Relaxed point defects in Ti8C4N (R-3m)

Each is one defect in a periodic cell, named by the atoms that it adds and removes. Nearby atoms may have rearranged, and its site needn't be the most stable one. Unless it was free, the lattice is the bulk crystal's, which may come from another functional.

One interstitial He atom (C4HeNTi8), relaxed in r2SCAN with the lattice free:
14
Lattice="-3.059 1.7661 5.017 -3.0588 -1.7661 -5.0171 -0.0001 -3.5321 5.0171" pbc="T T T"
He -3.052 -1.772 -2.904
Ti -3.052 -1.772 -1.18
Ti -3.052 -3.447 1.081
Ti -4.503 -0.934 1.081
Ti -1.602 -0.934 1.081
N -3.052 -1.772 2.43
Ti -4.538 -2.63 3.742
Ti -1.566 -2.63 3.742
Ti -3.052 -0.056 3.742
C -3.052 -3.531 4.945
C -4.576 -0.892 4.945
C -1.529 -0.892 4.945
Ti -3.052 -1.772 6.094
C -3.053 -1.772 9.92
